Relaxed structures from a DFT study of Ta substituting for Co at the Σ11 (113)[1-10] symmetric tilt grain boundary in fluorite CoSi2

They can include metastable forms and reference structures, such as a clean host or a free molecule. Learned potentials proposed many of the starting structures, and made any amorphous part.

A bicrystal and its third vector (Co59Si120Ta), relaxed in r2SCAN:
180
Lattice="9.3966 6.233 0.003 -5.638 6.233 0.0002 0.0045 0.0049 24.2653" pbc="T T T"
Si -1.753 3.029 0.033
Si 1.753 2.995 0.037
Si 3.637 9.231 0.038
Si 0.129 9.262 0.036
Si -3.773 4.722 1.102
Si 3.744 4.722 1.104
Si 0.01 4.785 1.13
Si 1.895 11.019 1.133
Si -1.889 6.444 1.385
Si 5.63 6.446 1.385
Si 0.01 0.155 1.489
Si 1.889 6.387 1.488
Co 1.869 4.045 2.05
Co -1.873 4.111 2.03
Co 5.647 4.113 2.029
Co 3.752 10.278 2.054
Si 1.881 1.768 2.295
Si -0.003 8.034 2.287
Si 3.762 8.001 2.294
Si 7.513 8.034 2.29
Si -0.012 3.491 3.285
Si 3.769 3.489 3.271
Si 1.87 9.725 3.286
Si 5.648 9.729 3.283
Co -0.005 1.215 3.486
Co -1.875 7.443 3.455
Co 1.875 7.447 3.483
Co 5.641 7.447 3.461
Si 1.87 5.195 4.043
Si 3.762 11.43 4.045
Si -1.885 5.205 4.051
Si 5.638 5.203 4.051
Si -3.752 6.887 4.73
Si 3.763 6.885 4.731
Si -0.006 6.894 4.751
Si 7.511 6.898 4.757
Co 3.752 4.626 5.24
Co 1.886 10.871 5.25
Co -3.758 4.637 5.261
Co -0.01 4.636 5.252
Si -1.88 8.553 5.546
Si 1.869 8.568 5.549
Si -0.005 2.333 5.554
Si 5.636 8.563 5.555
Si 1.874 4.045 6.416
Si 5.638 4.055 6.413
Si 3.759 10.302 6.442
Si -1.881 4.074 6.456
Co 1.876 1.744 6.742
Co 3.744 7.993 6.739
Co -0.004 7.996 6.776
Co 7.517 8.013 6.783
Si -0.006 5.739 7.241
Si 3.738 5.749 7.214
Si 7.543 5.755 7.226
Si -3.765 5.735 7.267
Si -0.002 1.202 7.969
Si -1.884 7.42 7.953
Si 1.88 7.437 7.973
Si 5.623 7.461 7.955
Co 5.655 5.214 8.43
Co -1.868 5.199 8.533
Co 1.858 5.158 8.487
Co 3.755 11.428 8.545
Si 1.868 2.835 8.694
Si -0.009 9.14 8.742
Si 3.743 9.12 8.679
Si -1.876 2.915 8.754
Si 3.824 4.54 9.497
Si -0.052 4.596 9.69
Si -3.697 4.659 9.714
Si 1.804 10.895 9.65
Co 0.009 2.312 10.045
Co -1.895 8.468 10.022
Co 5.591 8.612 10
Co 1.885 8.652 10.012
Si 1.847 6.337 10.415
Si 5.643 6.274 10.448
Si -1.835 6.129 10.65
Si 9.322 6.293 10.55
Co 1.924 3.976 10.756
Co 3.733 10.263 10.837
Si 1.876 1.524 10.975
Si 3.738 7.845 10.957
Si 0.026 7.947 10.998
Si 7.475 7.993 10.997
Co 0.172 5.641 12.049
Ta 3.733 5.483 12.071
Co -3.808 5.603 12.076
Co 7.452 5.676 12.06
Si 3.639 2.953 12.221
Si 0.179 3.258 12.155
Si 1.919 9.531 12.177
Si 5.541 9.491 12.17
Si 7.499 7.805 13.238
Si 1.871 1.413 13.28
Si 0.028 7.744 13.252
Si 3.746 7.81 13.281
Si -1.83 5.965 13.462
Si 3.706 12.325 13.594
Si 1.876 6.194 13.764
Si 5.647 6.152 13.754
Co 0.011 2.192 14.166
Co -1.882 8.205 14.245
Co 1.869 8.516 14.215
Co 5.633 8.471 14.218
Si -3.755 4.512 14.436
Si 0.028 4.466 14.45
Si 3.793 4.333 14.534
Si 1.861 10.761 14.49
Si 1.894 2.739 15.447
Si -1.862 2.784 15.433
Si -0.019 8.99 15.461
Si 3.76 9.025 15.469
Co -1.86 5.064 15.594
Co 3.764 11.309 15.631
Co 1.893 5.027 15.678
Co 5.645 5.04 15.723
Si 0.012 1.084 16.203
Si 1.896 7.306 16.213
Si 5.635 7.305 16.22
Si -1.869 7.274 16.304
Si -3.749 5.598 16.906
Si 0.008 5.603 16.903
Si 3.764 5.606 16.948
Si 7.533 5.624 16.927
Co 1.882 1.624 17.441
Co 0.015 7.855 17.438
Co 3.766 7.872 17.429
Co 7.528 7.878 17.407
Si -1.873 3.946 17.71
Si 1.898 3.917 17.747
Si 3.775 10.18 17.724
Si 5.643 3.919 17.764
Si 0.003 2.207 18.608
Si -1.871 8.433 18.634
Si 1.893 8.438 18.617
Si 5.648 8.435 18.615
Co -3.744 4.501 18.934
Co 0.007 4.512 18.903
Co 1.899 10.745 18.918
Co 3.766 4.495 18.963
Si -3.756 6.756 19.433
Si 0.021 6.752 19.433
Si 3.762 6.757 19.423
Si 7.534 6.76 19.413
Si -1.864 5.066 20.136
Si 1.88 5.067 20.137
Si 5.657 5.069 20.14
Si 3.77 11.302 20.135
Co 0.007 1.082 20.68
Co -1.866 7.301 20.689
Co 1.89 7.315 20.691
Co 5.652 7.307 20.679
Si 0.001 3.397 20.852
Si 3.774 3.358 20.93
Si 1.886 9.63 20.862
Si 5.654 9.597 20.914
Si 1.958 1.635 21.859
Si -0.069 7.89 21.881
Si 3.842 7.87 21.855
Si 7.448 7.889 21.876
Co 1.857 3.919 22.181
Co -1.843 3.967 22.189
Co 5.676 3.972 22.195
Co 3.741 10.152 22.179
Si 1.914 6.197 22.671
Si 3.792 12.431 22.666
Si -1.883 6.338 22.789
Si 5.638 6.34 22.785
Co 0.006 2.237 22.949
Co 1.889 8.472 22.955
Si -3.753 4.536 23.134
Si 3.762 4.539 23.138
Si 0.007 4.704 23.132
Si 1.891 10.939 23.136
Co -3.822 6.834 24.194
Co 3.697 6.838 24.192
Co 0.068 6.898 24.239
Co 7.585 6.899 24.241
